Crystal record: Sc4As2Se3 (C2/m)

Sc4As2Se3 was built from Sc4N2Se3 (C2/m; itself a constructed crystal) by replacing N by As.

How was it computed?
HSE06: hybrid DFT (VASP), gave the structure
r2SCAN: meta-GGA DFT (VASP), relaxed for itself
SevenNet-0: machine-learned potential, relaxed for itself
revTPSS: meta-GGA DFT (VASP), at the HSE06 geometry

Computing times, on virtual CPUs of a shared Intel Xeon server
Method | k-points | One run
HSE06 (VASP) | 3×3×3 | 8.2 min on 16 CPUs
r2SCAN (VASP) | 8×8×8 | 4.1 min on 12 CPUs
revTPSS (VASP) | 8×8×8 | 11 min on 4 CPUs
PBE0 (VASP) | 4×4×4 | 17 min on 16 CPUs
SevenNet-0 | n/a | under 1 s on 1 CPU
One run is the wall time to compute the 9-atom cell from scratch, at fixed geometry with those k-points, plus any analysis of its bands, orbitals and charges, which differs between methods. Semilocal runs correct the energies, forces and stresses of HSE06 (VASP) for a coarse k-mesh, and a single run's time leaves them out.

The HSE06 k-mesh is coarse, which can put its gap about 0.1 eV off.

Where are the atoms?
The crystal is monoclinic (C2/m). Its primitive cell in fractional coordinates:
a, b, c = 3.895, 6.707, 8.702 Å; α, β, γ = 76.67°, 102.93°, 106.88°
As 0.602 0.8116 0.3923
As 0.398 0.1884 0.6077
Sc 0.7938 0.906 0.6816
Sc 0.2062 0.094 0.3184
Sc 0.5914 0.3025 0.8802
Sc 0.4086 0.6975 0.1198
Se 0 0 0
Se 0.7948 0.4026 0.187
Se 0.2052 0.5974 0.813

What does the calculation predict?
Band gap (eV): HSE06 gives 0.71, r2SCAN gives 0.34, revTPSS gives 0.18
Formation energy (eV/atom): HSE06 gives −1.634, r2SCAN gives −1.654, SevenNet-0 gives −1.479
Volume per atom (Å³): HSE06 gives 23.18, r2SCAN gives 23.31, SevenNet-0 gives 22.83
Bulk modulus (GPa): SevenNet-0 gives 46
Harmonic-mean electron mass (m_e): r2SCAN gives 0.516
Harmonic-mean hole mass (m_e): r2SCAN gives 0.43

In HSE06 the valence edge is mainly As p and Sc d. PBE0 typically makes a semiconductor's gap 0.5 eV too wide. The hybrid PBE0 in the program VASP disagrees on the band gap, giving 1.30 eV.

What is known of its stability?
At 0 K, SevenNet-0 finds no imaginary vibration in a supercell of 36 atoms.